Relaxed structures: Cmcm YGe3(010) on Fm-3m NaCl(100)

1 cell of YGe3(010) on 1 of NaCl(100), with [100] along [011]; the film is strained by +1.0% and −1.8% in the plane and +0.4% along its normal. The learned potential PET-MAD placed the film on the substrate, for up to three pairs of terminations. DFT then relaxed up to 6 Å on each side of the interface, with the rest of the substrate held and the rest of the film rigid, and the same atoms of each slab alone.

The interface (7 Cl, 12 Ge, 7 Na and 4 Y atoms), relaxed in r2SCAN+rVV10:
30
Lattice="3.9255 0 0 0 3.9255 0 0 0 51.2" pbc="T T F"
Cl 1.966 1.96 6.546
Na 0.003 3.925 6.652
Na 1.974 1.968 9.359
Cl 0.003 3.925 9.391
Na 0 0 12.158
Cl 1.963 1.963 12.158
Cl 0 0 14.934
Na 1.963 1.963 14.934
Na 0 0 17.709
Cl 1.963 1.963 17.709
Cl 0.001 0.018 20.52
Na 1.964 1.98 20.474
Cl 1.966 1.996 23.234
Na 0.003 0.034 23.392
Y 1.966 2.002 26.056
Ge 0.004 0.04 26.64
Ge 0.003 2.003 28.354
Y 1.966 0.04 29.29
Ge 0.003 0.043 31.522
Ge 1.97 2.002 31.551
Ge 0.008 0.039 33.993
Ge 1.967 2.006 34.022
Y 0.005 2.002 36.277
Ge 1.968 0.041 37.261
Ge 1.966 2.005 38.848
Y 0.005 0.041 39.835
Ge 1.962 0.038 42.108
Ge 0.012 2.005 42.135
Ge 1.968 0.036 44.608
Ge 0.002 1.997 44.626

The strained slab of Cmcm YGe3(010) alone (12 Ge and 4 Y atoms), relaxed in r2SCAN+rVV10:
16
Lattice="3.9255 0 0 0 3.9255 0 0 0 32" pbc="T T F"
Y 1.961 2.004 6.694
Ge 3.923 0.041 7.303
Ge 3.923 2.003 8.994
Y 1.961 0.04 9.951
Ge 3.923 0.043 12.187
Ge 1.965 2.002 12.216
Ge 0.003 0.039 14.658
Ge 1.961 2.006 14.687
Y 0 2.002 16.942
Ge 1.963 0.041 17.926
Ge 1.961 2.005 19.513
Y 3.925 0.041 20.5
Ge 1.956 0.037 22.773
Ge 0.007 2.004 22.8
Ge 1.962 0.035 25.273
Ge 3.922 1.996 25.291

The interface (7 Cl, 12 Ge, 7 Na and 4 Y atoms), relaxed in r2SCAN+rVV10:
30
Lattice="3.9255 0 0 0 3.9255 0 0 0 51.84" pbc="T T F"
Cl 1.966 1.96 6.607
Na 0.003 3.925 6.713
Na 1.974 1.968 9.421
Cl 0.003 3.925 9.452
Na 0 0 12.219
Cl 1.963 1.963 12.219
Cl 0 0 14.995
Na 1.963 1.963 14.995
Na 0 0 17.771
Cl 1.963 1.963 17.771
Cl 0.01 3.925 20.546
Na 1.973 1.962 20.556
Cl 1.994 1.961 23.341
Na 0.034 3.924 23.304
Ge 1.657 1.92 26.711
Ge 3.448 3.883 26.704
Ge 1.55 1.921 29.232
Ge 3.657 3.881 29.197
Y 3.562 1.919 31.48
Ge 1.6 3.883 32.464
Ge 1.598 1.922 34.052
Y 3.562 3.883 35.038
Ge 3.565 1.919 37.322
Ge 1.598 3.885 37.293
Ge 3.561 1.923 39.792
Ge 1.602 3.881 39.764
Y 1.6 1.919 42.026
Ge 3.562 3.885 43.004
Ge 3.56 1.92 44.706
Y 1.597 3.886 45.275

The strained slab of Cmcm YGe3(010) alone (12 Ge and 4 Y atoms), relaxed in r2SCAN+rVV10:
16
Lattice="3.9255 0 0 0 3.9255 0 0 0 32" pbc="T T F"
Ge 1.634 1.92 6.73
Ge 3.596 3.884 6.733
Ge 1.634 1.923 9.245
Ge 3.597 3.884 9.238
Y 3.598 1.923 11.497
Ge 1.635 3.887 12.481
Ge 1.633 1.925 14.069
Y 3.597 3.887 15.055
Ge 3.6 1.922 17.339
Ge 1.633 3.889 17.31
Ge 3.596 1.926 19.809
Ge 1.638 3.885 19.781
Y 1.635 1.923 22.043
Ge 3.598 3.888 23.021
Ge 3.595 1.923 24.723
Y 1.632 3.889 25.291

The interface (7 Cl, 12 Ge, 7 Na and 4 Y atoms), relaxed in r2SCAN+rVV10:
30
Lattice="3.9255 0 0 0 3.9255 0 0 0 53.76" pbc="T T F"
Cl 1.966 1.96 7.434
Na 0.003 3.925 7.54
Na 1.974 1.968 10.248
Cl 0.003 3.925 10.279
Na 0 0 13.046
Cl 1.963 1.963 13.046
Cl 0 0 15.822
Na 1.963 1.963 15.822
Na 0 0 18.597
Cl 1.963 1.963 18.597
Na 1.979 1.961 21.39
Cl 0.016 3.924 21.355
Na 0.038 0.001 24.076
Cl 1.985 1.961 24.191
Ge 3.339 3.894 27.161
Ge 0.394 1.932 28.279
Y 1.949 3.895 29.918
Ge 3.904 1.932 30.914
Ge 3.901 3.895 32.474
Y 1.94 1.931 33.46
Ge 3.901 1.933 35.715
Ge 1.943 3.892 35.744
Ge 3.906 1.929 38.186
Ge 1.939 3.896 38.214
Y 3.903 3.892 40.469
Ge 1.941 1.931 41.453
Ge 1.94 3.895 43.044
Y 3.903 1.93 43.964
Ge 1.94 1.916 46.415
Ge 0.003 3.898 46.424

The strained slab of Cmcm YGe3(010) alone (12 Ge and 4 Y atoms), relaxed in r2SCAN+rVV10:
16
Lattice="3.9255 0 0 0 3.9255 0 0 0 33.6" pbc="T T F"
Ge 0.447 3.888 7.155
Ge 3.545 1.925 8.377
Y 1.936 3.888 9.953
Ge 3.911 1.926 10.985
Ge 0 3.889 12.533
Y 1.964 1.925 13.519
Ge 3.925 1.927 15.774
Ge 1.966 3.886 15.803
Ge 0.004 1.922 18.245
Ge 1.963 3.889 18.273
Y 0.002 3.886 20.529
Ge 1.964 1.925 21.512
Ge 1.964 3.889 23.103
Y 0.001 1.924 24.023
Ge 1.964 1.91 26.474
Ge 0.027 3.891 26.483
